Relaxed structures from a DFT study of the hcp Ru(0001) / 7.2 Cl atoms per nm² / CsCl-type RuAl(110) junction

They can include metastable forms and reference structures, such as a clean host or a free molecule. Learned potentials proposed many of the starting structures, and made any amorphous part.

One of the parted halves (Al2Cl4Ru82), relaxed in r2SCAN with the first 30 atoms held:
88
Lattice="7.2308 0 0 2.4954 13.5277 0 0 0 35" pbc="T T F"
Ru 4.129 0.6 6.5
Ru 6.705 1.501 6.5
Ru 2.051 2.403 6.5
Ru 4.628 3.305 6.5
Ru 7.204 4.207 6.5
Ru 2.55 5.109 6.5
Ru 5.127 6.011 6.5
Ru 7.703 6.913 6.5
Ru 3.049 7.814 6.5
Ru 5.626 8.716 6.5
Ru 8.202 9.618 6.5
Ru 3.548 10.52 6.5
Ru 6.125 11.422 6.5
Ru 8.702 12.324 6.5
Ru 4.047 13.226 6.5
Ru 7.23 0.002 8.614
Ru 2.576 0.903 8.614
Ru 5.153 1.805 8.614
Ru 7.729 2.707 8.614
Ru 3.075 3.609 8.614
Ru 5.652 4.511 8.614
Ru 8.228 5.413 8.614
Ru 3.574 6.315 8.614
Ru 6.151 7.216 8.614
Ru 8.727 8.118 8.614
Ru 4.073 9.02 8.614
Ru 6.65 9.922 8.614
Ru 9.227 10.824 8.614
Ru 4.572 11.726 8.614
Ru 7.149 12.628 8.614
Ru 4.124 0.603 10.722
Ru 6.702 1.506 10.719
Ru 2.048 2.406 10.722
Ru 4.628 3.309 10.715
Ru 7.202 4.207 10.732
Ru 2.548 5.117 10.725
Ru 5.122 6.012 10.738
Ru 7.705 6.917 10.735
Ru 3.047 7.814 10.736
Ru 5.62 8.722 10.736
Ru 8.201 9.615 10.729
Ru 3.541 10.513 10.726
Ru 6.125 11.42 10.714
Ru 8.695 12.324 10.716
Ru 4.041 13.23 10.704
Ru 7.213 0.004 12.834
Ru 2.553 0.918 12.837
Ru 6.652 9.923 12.849
Ru 9.204 10.824 12.84
Ru 4.568 11.73 12.828
Ru 7.136 12.624 12.839
Ru 5.142 1.831 12.857
Ru 7.729 2.73 12.854
Ru 3.064 3.626 12.854
Ru 5.658 4.514 12.872
Ru 8.226 5.401 12.872
Ru 3.577 6.317 12.878
Ru 6.15 7.197 12.862
Ru 8.724 8.117 12.885
Ru 4.064 9.003 12.878
Ru 4.126 0.62 14.926
Ru 6.668 1.507 14.933
Ru 4.586 3.347 14.913
Ru 2.553 5.093 14.9
Ru 5.151 5.982 14.901
Ru 7.665 6.894 14.904
Ru 5.657 8.687 14.937
Ru 3.524 10.533 14.927
Ru 6.084 11.446 14.948
Ru 4.034 13.197 14.909
Ru 2.095 2.438 14.96
Ru 7.202 4.234 14.963
Ru 3.019 7.76 14.973
Ru 8.212 9.586 14.964
Ru 8.677 12.349 14.956
Ru 2.515 0.873 16.92
Ru 0.523 2.609 16.931
Ru 6.675 10.021 16.942
Al 4.233 9.224 17.02
Ru 9.181 10.908 16.969
Ru 4.566 11.8 16.971
Ru 7.141 12.576 17.002
Ru 2.566 13.498 16.966
Al 5.145 1.61 17.087
Cl 3.033 7.45 17.589
Cl 5.709 3.306 18.401
Cl 1.144 1.15 18.893
Cl 7.704 11.082 18.905

One of the parted halves (Al38Cl3Ru35), relaxed in r2SCAN with the first 32 atoms held:
76
Lattice="7.2308 0 0 2.4954 13.5277 0 0 0 35" pbc="T T F"
Ru 7.247 0.143 25.768
Al 2.432 0.988 25.768
Ru 4.847 1.834 25.768
Al 7.263 2.679 25.768
Ru 2.448 3.525 25.768
Al 4.863 4.37 25.768
Ru 7.279 5.216 25.768
Al 2.464 6.061 25.768
Ru 4.879 6.907 25.768
Al 7.295 7.752 25.768
Ru 2.479 8.598 25.768
Al 4.895 9.443 25.768
Ru 7.311 10.289 25.768
Al 2.495 11.134 25.768
Ru 4.911 11.98 25.768
Al 7.327 12.825 25.768
Ru 3.631 0.143 27.899
Al 6.047 0.988 27.899
Ru 1.232 1.834 27.899
Al 3.647 2.679 27.899
Ru 6.063 3.525 27.899
Al 1.248 4.37 27.899
Ru 3.663 5.216 27.899
Al 6.079 6.061 27.899
Ru 8.495 6.907 27.899
Al 3.679 7.752 27.899
Ru 6.095 8.598 27.899
Al 8.51 9.443 27.899
Ru 3.695 10.289 27.899
Al 6.111 11.134 27.899
Ru 8.526 11.98 27.899
Al 3.711 12.825 27.899
Cl 5.166 0.827 17.452
Cl 4.313 8.494 17.574
Cl 3.305 3.879 17.758
Ru 3.79 10.292 19.307
Ru 3.622 0.106 19.354
Ru 8.529 11.973 19.423
Al 6.011 0.966 19.517
Al 3.4 2.69 19.518
Al 8.625 9.569 19.533
Al 6.138 11.134 19.495
Al 3.741 12.797 19.479
Al 3.946 7.73 19.601
Ru 4.819 1.908 21.419
Ru 2.502 8.534 21.431
Ru 7.24 0.179 21.489
Al 2.421 0.979 21.488
Al 7.211 2.694 21.535
Al 4.828 4.372 21.499
Al 2.503 6.054 21.51
Al 7.332 7.755 21.527
Al 4.915 9.45 21.499
Ru 7.323 10.273 21.519
Al 2.533 11.133 21.509
Ru 4.916 11.982 21.54
Al 7.299 12.847 21.506
Ru 2.353 3.571 21.584
Ru 7.285 5.219 21.577
Ru 4.979 6.84 21.557
Ru 3.633 0.156 23.644
Al 6.038 1.007 23.631
Ru 1.229 1.833 23.631
Ru 6.047 3.537 23.645
Ru 1.281 6.899 23.642
Al 3.686 7.748 23.644
Ru 6.099 8.596 23.638
Al 8.519 9.433 23.64
Ru 3.694 10.274 23.643
Al 6.108 11.136 23.648
Ru 8.528 11.987 23.647
Al 3.713 12.824 23.638
Al 3.651 2.681 23.655
Al 1.228 4.376 23.721
Ru 3.663 5.215 23.655
Al 6.1 6.059 23.721

One of the parted halves (Al2Cl2Ru82), relaxed in r2SCAN with the first 30 atoms held:
86
Lattice="7.2308 0 0 2.4954 13.5277 0 0 0 35" pbc="T T F"
Ru 4.129 0.6 6.5
Ru 6.705 1.501 6.5
Ru 2.051 2.403 6.5
Ru 4.628 3.305 6.5
Ru 7.204 4.207 6.5
Ru 2.55 5.109 6.5
Ru 5.127 6.011 6.5
Ru 7.703 6.913 6.5
Ru 3.049 7.814 6.5
Ru 5.626 8.716 6.5
Ru 8.202 9.618 6.5
Ru 3.548 10.52 6.5
Ru 6.125 11.422 6.5
Ru 8.702 12.324 6.5
Ru 4.047 13.226 6.5
Ru 7.23 0.002 8.614
Ru 2.576 0.903 8.614
Ru 5.153 1.805 8.614
Ru 7.729 2.707 8.614
Ru 3.075 3.609 8.614
Ru 5.652 4.511 8.614
Ru 8.228 5.413 8.614
Ru 3.574 6.315 8.614
Ru 6.151 7.216 8.614
Ru 8.727 8.118 8.614
Ru 4.073 9.02 8.614
Ru 6.65 9.922 8.614
Ru 9.227 10.824 8.614
Ru 4.572 11.726 8.614
Ru 7.149 12.628 8.614
Ru 4.126 0.606 10.722
Ru 6.701 1.508 10.72
Ru 2.051 2.413 10.721
Ru 4.629 3.311 10.721
Ru 7.201 4.214 10.74
Ru 2.549 5.113 10.732
Ru 5.125 6.01 10.743
Ru 7.704 6.913 10.736
Ru 3.05 7.816 10.737
Ru 5.622 8.72 10.74
Ru 8.2 9.617 10.723
Ru 3.542 10.515 10.725
Ru 6.126 11.415 10.71
Ru 8.694 12.323 10.71
Ru 4.043 13.232 10.699
Ru 2.552 0.923 12.83
Ru 9.193 10.826 12.837
Ru 4.579 11.741 12.822
Ru 7.141 12.618 12.832
Ru 9.716 13.517 12.823
Ru 5.136 1.831 12.857
Ru 7.734 2.738 12.852
Ru 3.072 3.618 12.873
Ru 5.665 4.51 12.889
Ru 1.003 5.406 12.882
Ru 3.579 6.322 12.885
Ru 6.152 7.196 12.864
Ru 8.724 8.118 12.875
Ru 4.067 9.001 12.871
Ru 6.653 9.918 12.858
Ru 4.12 0.597 14.912
Ru 6.674 1.463 14.889
Ru 2.101 2.434 14.945
Ru 2.558 5.133 14.919
Ru 5.144 5.999 14.918
Ru 7.707 6.887 14.92
Ru 3.539 10.554 14.896
Ru 6.092 11.447 14.945
Ru 4.042 13.209 14.912
Ru 4.612 3.344 14.96
Ru 7.194 4.271 14.98
Ru 3.026 7.799 14.966
Ru 5.644 8.677 14.956
Ru 8.224 9.575 14.963
Ru 8.689 12.338 14.954
Ru 2.529 0.889 16.94
Ru 7.691 2.616 16.854
Ru 6.651 10.008 16.935
Al 5.146 1.659 16.986
Al 4.131 9.211 16.959
Ru 9.203 10.865 16.971
Ru 4.571 11.809 16.96
Ru 7.151 12.564 16.996
Ru 2.561 13.504 16.962
Cl 1.063 1.316 18.863
Cl 7.696 11.062 18.899

One of the parted halves (Al38Cl5Ru35), relaxed in r2SCAN with the first 32 atoms held:
78
Lattice="7.2308 0 0 2.4954 13.5277 0 0 0 35" pbc="T T F"
Ru 7.247 0.143 25.768
Al 2.432 0.988 25.768
Ru 4.847 1.834 25.768
Al 7.263 2.679 25.768
Ru 2.448 3.525 25.768
Al 4.863 4.37 25.768
Ru 7.279 5.216 25.768
Al 2.464 6.061 25.768
Ru 4.879 6.907 25.768
Al 7.295 7.752 25.768
Ru 2.479 8.598 25.768
Al 4.895 9.443 25.768
Ru 7.311 10.289 25.768
Al 2.495 11.134 25.768
Ru 4.911 11.98 25.768
Al 7.327 12.825 25.768
Ru 3.631 0.143 27.899
Al 6.047 0.988 27.899
Ru 1.232 1.834 27.899
Al 3.647 2.679 27.899
Ru 6.063 3.525 27.899
Al 1.248 4.37 27.899
Ru 3.663 5.216 27.899
Al 6.079 6.061 27.899
Ru 8.495 6.907 27.899
Al 3.679 7.752 27.899
Ru 6.095 8.598 27.899
Al 8.51 9.443 27.899
Ru 3.695 10.289 27.899
Al 6.111 11.134 27.899
Ru 8.526 11.98 27.899
Al 3.711 12.825 27.899
Cl 5.514 0.298 17.514
Cl 4.217 8.568 17.625
Cl 1.802 0.601 17.72
Cl 3.703 3.77 17.714
Cl 7.812 8.3 17.728
Ru 3.662 0.078 19.279
Ru 3.729 10.299 19.321
Al 8.517 9.433 19.403
Ru 8.495 11.978 19.435
Al 3.49 2.692 19.526
Al 6.1 11.105 19.509
Al 3.685 12.829 19.484
Al 6.021 0.977 19.59
Al 3.91 7.699 19.609
Ru 2.497 8.551 21.43
Ru 7.244 0.177 21.526
Al 2.424 0.989 21.464
Ru 4.827 1.894 21.453
Al 7.228 2.687 21.533
Al 4.83 4.373 21.51
Al 2.5 6.067 21.507
Al 7.332 7.749 21.525
Al 4.912 9.452 21.506
Ru 7.322 10.255 21.491
Al 2.508 11.119 21.507
Ru 4.893 11.997 21.514
Al 7.296 12.823 21.513
Ru 2.355 3.576 21.555
Ru 7.29 5.216 21.575
Ru 4.974 6.846 21.567
Ru 3.631 0.154 23.638
Ru 1.231 1.828 23.633
Ru 6.05 3.537 23.642
Ru 1.28 6.899 23.641
Al 3.683 7.749 23.645
Ru 6.1 8.599 23.642
Al 8.515 9.433 23.637
Ru 3.693 10.276 23.641
Al 6.106 11.137 23.627
Al 6.032 1.009 23.654
Al 3.643 2.685 23.652
Al 1.232 4.372 23.718
Ru 3.662 5.215 23.655
Al 6.102 6.058 23.721
Ru 8.53 11.985 23.653
Al 3.723 12.818 23.651

One of the parted halves (Al2Cl3Ru82), relaxed in r2SCAN with the first 30 atoms held:
87
Lattice="7.2308 0 0 2.4954 13.5277 0 0 0 35" pbc="T T F"
Ru 4.129 0.6 6.5
Ru 6.705 1.501 6.5
Ru 2.051 2.403 6.5
Ru 4.628 3.305 6.5
Ru 7.204 4.207 6.5
Ru 2.55 5.109 6.5
Ru 5.127 6.011 6.5
Ru 7.703 6.913 6.5
Ru 3.049 7.814 6.5
Ru 5.626 8.716 6.5
Ru 8.202 9.618 6.5
Ru 3.548 10.52 6.5
Ru 6.125 11.422 6.5
Ru 8.702 12.324 6.5
Ru 4.047 13.226 6.5
Ru 7.23 0.002 8.614
Ru 2.576 0.903 8.614
Ru 5.153 1.805 8.614
Ru 7.729 2.707 8.614
Ru 3.075 3.609 8.614
Ru 5.652 4.511 8.614
Ru 8.228 5.413 8.614
Ru 3.574 6.315 8.614
Ru 6.151 7.216 8.614
Ru 8.727 8.118 8.614
Ru 4.073 9.02 8.614
Ru 6.65 9.922 8.614
Ru 9.227 10.824 8.614
Ru 4.572 11.726 8.614
Ru 7.149 12.628 8.614
Ru 4.127 0.604 10.724
Ru 6.706 1.51 10.721
Ru 2.053 2.412 10.718
Ru 4.627 3.313 10.727
Ru 7.201 4.21 10.745
Ru 2.554 5.109 10.737
Ru 5.124 6.005 10.74
Ru 7.704 6.911 10.734
Ru 3.049 7.813 10.731
Ru 5.622 8.716 10.737
Ru 8.203 9.616 10.721
Ru 3.544 10.515 10.724
Ru 6.127 11.415 10.708
Ru 8.695 12.324 10.709
Ru 4.046 13.231 10.699
Ru 2.557 0.92 12.836
Ru 9.198 10.827 12.832
Ru 4.582 11.738 12.823
Ru 7.146 12.614 12.834
Ru 9.719 13.518 12.826
Ru 5.144 1.83 12.86
Ru 7.731 2.729 12.855
Ru 3.077 3.608 12.885
Ru 5.662 4.506 12.908
Ru 1.005 5.413 12.868
Ru 3.59 6.317 12.89
Ru 6.154 7.193 12.859
Ru 8.724 8.113 12.87
Ru 4.065 9 12.863
Ru 6.656 9.92 12.852
Ru 4.133 0.588 14.916
Ru 6.685 1.462 14.902
Ru 2.104 2.394 14.937
Ru 2.563 5.136 14.933
Ru 5.119 6.02 14.909
Ru 7.705 6.926 14.907
Ru 5.64 8.678 14.944
Ru 3.544 10.544 14.895
Ru 6.098 11.439 14.942
Ru 4.049 13.201 14.912
Ru 4.611 3.324 14.965
Ru 7.194 4.257 14.994
Ru 3.046 7.821 14.951
Ru 8.227 9.571 14.953
Ru 8.698 12.331 14.952
Ru 2.547 0.86 16.943
Ru 7.694 2.554 16.925
Ru 6.651 9.991 16.931
Al 5.167 1.635 17
Al 4.142 9.194 16.963
Ru 9.201 10.824 16.96
Ru 4.581 11.789 16.955
Ru 7.165 12.544 16.995
Ru 2.576 13.491 16.958
Cl 1.141 4.973 17.066
Cl 1.099 1.223 18.893
Cl 7.706 11.026 18.895

One of the parted halves (Al38Cl4Ru35), relaxed in r2SCAN with the first 32 atoms held:
77
Lattice="7.2308 0 0 2.4954 13.5277 0 0 0 35" pbc="T T F"
Ru 7.247 0.143 25.768
Al 2.432 0.988 25.768
Ru 4.847 1.834 25.768
Al 7.263 2.679 25.768
Ru 2.448 3.525 25.768
Al 4.863 4.37 25.768
Ru 7.279 5.216 25.768
Al 2.464 6.061 25.768
Ru 4.879 6.907 25.768
Al 7.295 7.752 25.768
Ru 2.479 8.598 25.768
Al 4.895 9.443 25.768
Ru 7.311 10.289 25.768
Al 2.495 11.134 25.768
Ru 4.911 11.98 25.768
Al 7.327 12.825 25.768
Ru 3.631 0.143 27.899
Al 6.047 0.988 27.899
Ru 1.232 1.834 27.899
Al 3.647 2.679 27.899
Ru 6.063 3.525 27.899
Al 1.248 4.37 27.899
Ru 3.663 5.216 27.899
Al 6.079 6.061 27.899
Ru 8.495 6.907 27.899
Al 3.679 7.752 27.899
Ru 6.095 8.598 27.899
Al 8.51 9.443 27.899
Ru 3.695 10.289 27.899
Al 6.111 11.134 27.899
Ru 8.526 11.98 27.899
Al 3.711 12.825 27.899
Cl 5.504 0.3 17.505
Cl 4.328 8.465 17.594
Cl 1.783 0.622 17.733
Cl 3.704 3.772 17.706
Ru 3.652 0.088 19.273
Ru 3.765 10.269 19.287
Ru 8.47 12.003 19.415
Al 3.488 2.694 19.526
Al 8.602 9.589 19.526
Al 6.115 11.095 19.5
Al 3.675 12.803 19.474
Al 6.018 0.985 19.586
Al 3.922 7.704 19.612
Ru 2.493 8.537 21.43
Ru 7.245 0.18 21.522
Al 2.423 0.988 21.461
Ru 4.827 1.895 21.453
Al 7.228 2.691 21.531
Al 4.828 4.369 21.51
Al 2.503 6.053 21.509
Al 7.329 7.753 21.525
Al 4.904 9.45 21.499
Ru 7.317 10.269 21.523
Al 2.521 11.132 21.501
Ru 4.901 11.996 21.502
Al 7.297 12.832 21.511
Ru 2.355 3.571 21.555
Ru 7.287 5.219 21.574
Ru 4.98 6.839 21.561
Ru 3.63 0.157 23.638
Ru 1.232 1.828 23.633
Ru 6.051 3.537 23.642
Ru 1.28 6.898 23.641
Al 3.685 7.748 23.643
Ru 6.1 8.599 23.64
Al 8.518 9.43 23.642
Ru 3.69 10.274 23.635
Al 6.098 11.141 23.636
Ru 8.528 11.985 23.65
Al 3.723 12.816 23.646
Al 6.034 1.009 23.653
Al 3.644 2.686 23.653
Al 1.232 4.372 23.718
Ru 3.663 5.216 23.656
Al 6.102 6.059 23.723
